Relaxed structures from a DFT study of Rh(C2H4)F5 adsorbed on Al/Rh-terminated RhAl(110)

They can include metastable forms and reference structures, such as a clean host or a free molecule. Learned potentials proposed many of the starting structures, and made any amorphous part.

A slab (Al32C2F5H4Rh33), relaxed in rev-vdW-DF2 with the first 32 atoms held:
76
Lattice="10.3569 0 0 -3.4523 9.7646 0 0 0 25" pbc="T T F"
Rh 0.863 1.221 6
Al 3.452 1.221 6
Rh 6.042 1.221 6
Al 8.631 1.221 6
Al 0 3.662 6
Rh 2.589 3.662 6
Al 5.178 3.662 6
Rh 7.768 3.662 6
Rh -0.863 6.103 6
Al 1.726 6.103 6
Rh 4.315 6.103 6
Al 6.905 6.103 6
Al -1.726 8.544 6
Rh 0.863 8.544 6
Al 3.452 8.544 6
Rh 6.042 8.544 6
Al 0 0 8.114
Rh 2.589 0 8.114
Al 5.178 0 8.114
Rh 7.768 0 8.114
Rh -0.863 2.441 8.114
Al 1.726 2.441 8.114
Rh 4.315 2.441 8.114
Al 6.905 2.441 8.114
Al -1.726 4.882 8.114
Rh 0.863 4.882 8.114
Al 3.452 4.882 8.114
Rh 6.042 4.882 8.114
Rh -2.589 7.324 8.114
Al 0 7.324 8.114
Rh 2.589 7.324 8.114
Al 5.179 7.324 8.114
Rh 0.859 1.216 10.205
Al 3.455 1.23 10.231
Rh 6.038 1.224 10.18
Al 8.639 1.225 10.243
Al -0.005 3.659 10.246
Rh 2.591 3.656 10.181
Al 5.176 3.651 10.232
Rh 7.777 3.662 10.193
Rh -0.861 6.09 10.184
Al 1.723 6.094 10.223
Rh 4.316 6.108 10.208
Al 6.902 6.09 10.223
Rh 0.868 8.55 10.168
Al 3.459 8.547 10.233
Rh 6.036 8.548 10.223
Al -1.727 8.564 10.217
Rh -2.564 7.32 12.146
Rh 2.626 0.013 12.215
Rh 7.768 0.013 12.226
Rh 6.047 4.841 12.199
Rh 0.852 4.882 12.237
Rh 2.569 7.318 12.218
Rh 4.31 2.433 12.253
Rh -0.861 2.45 12.261
Al 0.021 7.323 12.341
Al 5.192 0.007 12.418
Al 1.721 2.446 12.436
Al 6.912 2.437 12.425
Al 3.426 4.858 12.405
Al 5.141 7.328 12.521
Al -0.001 0.005 12.678
Al -1.705 4.894 12.726
F 8.334 5.627 14.345
F 5.324 7.002 14.26
F -3.106 9.14 14.335
H -0.585 7.614 15.349
Rh 7.121 7.186 15.396
C -1.343 7.909 16.079
F 6.534 5.572 16.209
H -1.486 8.98 16.231
F 6.132 8.336 16.526
H -1.518 5.944 16.975
C -1.846 6.984 16.992
H -2.4 7.314 17.871

A slab (Al32C2F5H4Rh33), relaxed in rev-vdW-DF2 with the first 32 atoms held:
76
Lattice="10.3569 0 0 -3.4523 9.7646 0 0 0 25" pbc="T T F"
Rh 0.863 1.221 6
Al 3.452 1.221 6
Rh 6.042 1.221 6
Al 8.631 1.221 6
Al 0 3.662 6
Rh 2.589 3.662 6
Al 5.178 3.662 6
Rh 7.768 3.662 6
Rh -0.863 6.103 6
Al 1.726 6.103 6
Rh 4.315 6.103 6
Al 6.905 6.103 6
Al -1.726 8.544 6
Rh 0.863 8.544 6
Al 3.452 8.544 6
Rh 6.042 8.544 6
Al 0 0 8.114
Rh 2.589 0 8.114
Al 5.178 0 8.114
Rh 7.768 0 8.114
Rh -0.863 2.441 8.114
Al 1.726 2.441 8.114
Rh 4.315 2.441 8.114
Al 6.905 2.441 8.114
Al -1.726 4.882 8.114
Rh 0.863 4.882 8.114
Al 3.452 4.882 8.114
Rh 6.042 4.882 8.114
Rh -2.589 7.324 8.114
Al 0 7.324 8.114
Rh 2.589 7.324 8.114
Al 5.179 7.324 8.114
Rh 0.878 1.209 10.176
Al 3.462 1.218 10.214
Al 8.622 1.227 10.233
Al 5.15 3.612 10.16
Al -0.021 3.664 10.232
Rh 2.568 3.675 10.176
Rh 7.772 3.663 10.211
Rh -0.85 6.093 10.218
Al 1.745 6.094 10.247
Rh 4.308 6.104 10.171
Al 6.935 6.136 10.195
Al -1.718 8.537 10.226
Rh 0.872 8.549 10.176
Al 3.467 8.534 10.228
Rh 6.05 8.542 10.197
Rh 6.061 1.201 10.251
Rh 5.984 4.888 12.059
Rh 9.478 2.41 12.198
Rh 4.278 2.486 12.171
Rh 0.938 4.801 12.216
Rh -2.563 7.313 12.228
Rh 2.609 7.345 12.215
Rh 4.454 9.657 12.222
Rh -0.829 9.759 12.235
Al 0.028 7.343 12.349
Al 1.74 2.412 12.364
Al -3.398 9.753 12.408
Al 5.196 0.042 12.455
Al 5.227 7.282 12.735
Al 3.464 4.881 12.824
Al 8.549 4.964 12.778
Al 6.869 2.487 12.857
F 6.238 0.841 13.81
F -0.544 4.932 14.019
F 7.145 3.203 14.512
F 3.484 4.867 14.529
Rh 6.548 5.241 14.521
F 5.595 7.11 14.497
H -1.63 5.341 16.169
C 7.768 5.859 16.211
H 7.815 6.95 16.175
C 6.619 5.212 16.674
H 6.659 4.166 16.988
H 5.747 5.781 17.005

A slab (Al32C2F5H4Rh33), relaxed in rev-vdW-DF2 with the first 32 atoms held:
76
Lattice="10.3569 0 0 -3.4523 9.7646 0 0 0 25" pbc="T T F"
Rh 0.863 1.221 6
Al 3.452 1.221 6
Rh 6.042 1.221 6
Al 8.631 1.221 6
Al 0 3.662 6
Rh 2.589 3.662 6
Al 5.178 3.662 6
Rh 7.768 3.662 6
Rh -0.863 6.103 6
Al 1.726 6.103 6
Rh 4.315 6.103 6
Al 6.905 6.103 6
Al -1.726 8.544 6
Rh 0.863 8.544 6
Al 3.452 8.544 6
Rh 6.042 8.544 6
Al 0 0 8.114
Rh 2.589 0 8.114
Al 5.178 0 8.114
Rh 7.768 0 8.114
Rh -0.863 2.441 8.114
Al 1.726 2.441 8.114
Rh 4.315 2.441 8.114
Al 6.905 2.441 8.114
Al -1.726 4.882 8.114
Rh 0.863 4.882 8.114
Al 3.452 4.882 8.114
Rh 6.042 4.882 8.114
Rh -2.589 7.324 8.114
Al 0 7.324 8.114
Rh 2.589 7.324 8.114
Al 5.179 7.324 8.114
Rh 0.863 1.22 10.174
Al 3.458 1.225 10.229
Rh 6.04 1.223 10.181
Al 8.62 1.216 10.224
Al -0.01 3.666 10.232
Rh 2.591 3.662 10.174
Al 5.176 3.653 10.232
Rh 7.774 3.67 10.209
Al 1.72 6.107 10.237
Rh 4.314 6.104 10.172
Al 6.912 6.093 10.229
Al -1.723 8.541 10.244
Rh 0.858 8.541 10.206
Rh 6.043 8.547 10.172
Al 3.453 8.553 10.227
Rh -0.869 6.098 10.279
Rh 2.595 0.036 12.226
Rh 7.763 0.003 12.241
Rh 4.314 2.437 12.247
Rh 9.483 2.401 12.208
Rh 0.92 4.841 12.211
Rh 6.007 4.868 12.204
Rh 2.613 7.341 12.223
Rh 7.677 7.369 12.209
Al 5.2 0.028 12.433
Al 10.346 0.002 12.424
Al 1.743 2.429 12.393
Al 6.893 2.43 12.44
Al 3.464 4.876 12.409
Al 5.143 7.346 12.392
Al 0.025 7.362 12.523
Al 8.66 4.791 12.823
F 7.849 5.86 14.122
F -0.533 4.474 14.309
F -0.022 7.356 14.32
Rh -0.988 6.037 15.645
H 1.646 5.769 15.733
F -1.868 7.558 16.4
C 0.878 5.488 16.459
H 0.794 4.427 16.703
F 8.461 4.775 16.748
H 0.553 7.506 17.198
C 0.275 6.454 17.274
H -0.288 6.157 18.16

A slab (Al32C2F5H4Rh33), relaxed in rev-vdW-DF2 with the first 32 atoms held:
76
Lattice="10.3569 0 0 -3.4523 9.7646 0 0 0 25" pbc="T T F"
Rh 0.863 1.221 6
Al 3.452 1.221 6
Rh 6.042 1.221 6
Al 8.631 1.221 6
Al 0 3.662 6
Rh 2.589 3.662 6
Al 5.178 3.662 6
Rh 7.768 3.662 6
Rh -0.863 6.103 6
Al 1.726 6.103 6
Rh 4.315 6.103 6
Al 6.905 6.103 6
Al -1.726 8.544 6
Rh 0.863 8.544 6
Al 3.452 8.544 6
Rh 6.042 8.544 6
Al 0 0 8.114
Rh 2.589 0 8.114
Al 5.178 0 8.114
Rh 7.768 0 8.114
Rh -0.863 2.441 8.114
Al 1.726 2.441 8.114
Rh 4.315 2.441 8.114
Al 6.905 2.441 8.114
Al -1.726 4.882 8.114
Rh 0.863 4.882 8.114
Al 3.452 4.882 8.114
Rh 6.042 4.882 8.114
Rh -2.589 7.324 8.114
Al 0 7.324 8.114
Rh 2.589 7.324 8.114
Al 5.179 7.324 8.114
Rh 0.859 1.212 10.167
Al 3.445 1.234 10.214
Rh 6.05 1.232 10.199
Al 8.63 1.222 10.228
Rh 7.779 3.65 10.213
Al 0.005 3.68 10.245
Rh 2.578 3.669 10.179
Rh -0.876 6.101 10.207
Al 1.745 6.097 10.241
Rh 4.31 6.114 10.203
Al 6.901 6.098 10.216
Al -1.738 8.55 10.232
Al 3.437 8.541 10.222
Rh 6.035 8.544 10.177
Rh 0.84 8.561 10.173
Al 5.164 3.686 10.272
Rh 2.559 0.041 12.242
Rh -0.814 2.415 12.21
Rh 4.29 2.455 12.231
Rh 6.116 4.884 12.249
Rh 0.812 4.989 12.23
Rh 7.717 7.343 12.233
Rh 2.411 7.454 12.21
Rh 4.321 9.727 12.211
Al 5.127 0.055 12.399
Al 1.764 2.493 12.37
Al 5.076 7.235 12.389
Al -0.097 7.391 12.399
Al 6.9 9.76 12.379
Al 6.906 2.409 12.541
Al -1.674 4.881 12.611
Al 3.963 4.595 13.668
F 3.98 6.503 13.825
F 2.253 4.59 14.065
F 6.885 2.471 14.335
F -1.651 4.727 14.447
H 7.402 7.134 14.786
Rh 6.741 4.513 14.943
F 4.702 4.312 15.279
H 5.639 6.969 15.32
C 6.657 6.581 15.376
C 7.061 5.846 16.506
H 8.12 5.774 16.773
H 6.347 5.622 17.303

A slab (Al32C2F5H4Rh33), relaxed in rev-vdW-DF2 with the first 32 atoms held:
76
Lattice="10.3569 0 0 -3.4523 9.7646 0 0 0 25" pbc="T T F"
Rh 0.863 1.221 6
Al 3.452 1.221 6
Rh 6.042 1.221 6
Al 8.631 1.221 6
Al 0 3.662 6
Rh 2.589 3.662 6
Al 5.178 3.662 6
Rh 7.768 3.662 6
Rh -0.863 6.103 6
Al 1.726 6.103 6
Rh 4.315 6.103 6
Al 6.905 6.103 6
Al -1.726 8.544 6
Rh 0.863 8.544 6
Al 3.452 8.544 6
Rh 6.042 8.544 6
Al 0 0 8.114
Rh 2.589 0 8.114
Al 5.178 0 8.114
Rh 7.768 0 8.114
Rh -0.863 2.441 8.114
Al 1.726 2.441 8.114
Rh 4.315 2.441 8.114
Al 6.905 2.441 8.114
Al -1.726 4.882 8.114
Rh 0.863 4.882 8.114
Al 3.452 4.882 8.114
Rh 6.042 4.882 8.114
Rh -2.589 7.324 8.114
Al 0 7.324 8.114
Rh 2.589 7.324 8.114
Al 5.179 7.324 8.114
Rh 0.868 1.226 10.168
Al 3.459 1.224 10.233
Rh 6.037 1.224 10.223
Al 8.63 1.24 10.217
Al 0.003 3.671 10.231
Rh 2.585 3.665 10.18
Al 5.186 3.666 10.243
Rh 7.764 3.658 10.205
Rh -0.862 6.097 10.181
Al 1.723 6.092 10.232
Rh 4.324 6.104 10.194
Al 6.9 6.1 10.246
Al -1.729 8.535 10.223
Rh 0.864 8.549 10.208
Al 3.45 8.531 10.223
Rh 6.044 8.532 10.185
Rh 4.341 9.761 12.146
Rh -0.825 2.453 12.215
Rh 4.316 2.454 12.226
Rh 2.594 7.282 12.199
Rh 7.757 7.323 12.236
Rh -0.883 9.759 12.218
Rh 0.858 4.875 12.253
Rh 6.044 4.891 12.26
Al -3.431 9.764 12.341
Al 1.74 2.448 12.418
Al 3.459 4.878 12.426
Al 8.626 4.887 12.435
Al -0.026 7.299 12.405
Al 5.141 0.005 12.522
Al 6.903 2.447 12.675
Al 5.2 7.335 12.724
F 7.257 1.816 14.331
F 4.885 8.064 14.344
F 1.873 9.447 14.261
H 9.779 0.282 15.335
Rh 3.675 9.627 15.391
C 9.024 0.582 16.066
H 8.883 1.654 16.214
F 3.087 8.016 16.208
F 6.142 1.015 16.522
H 5.395 8.385 16.968
C 5.069 9.425 16.983
H 4.518 9.759 17.863
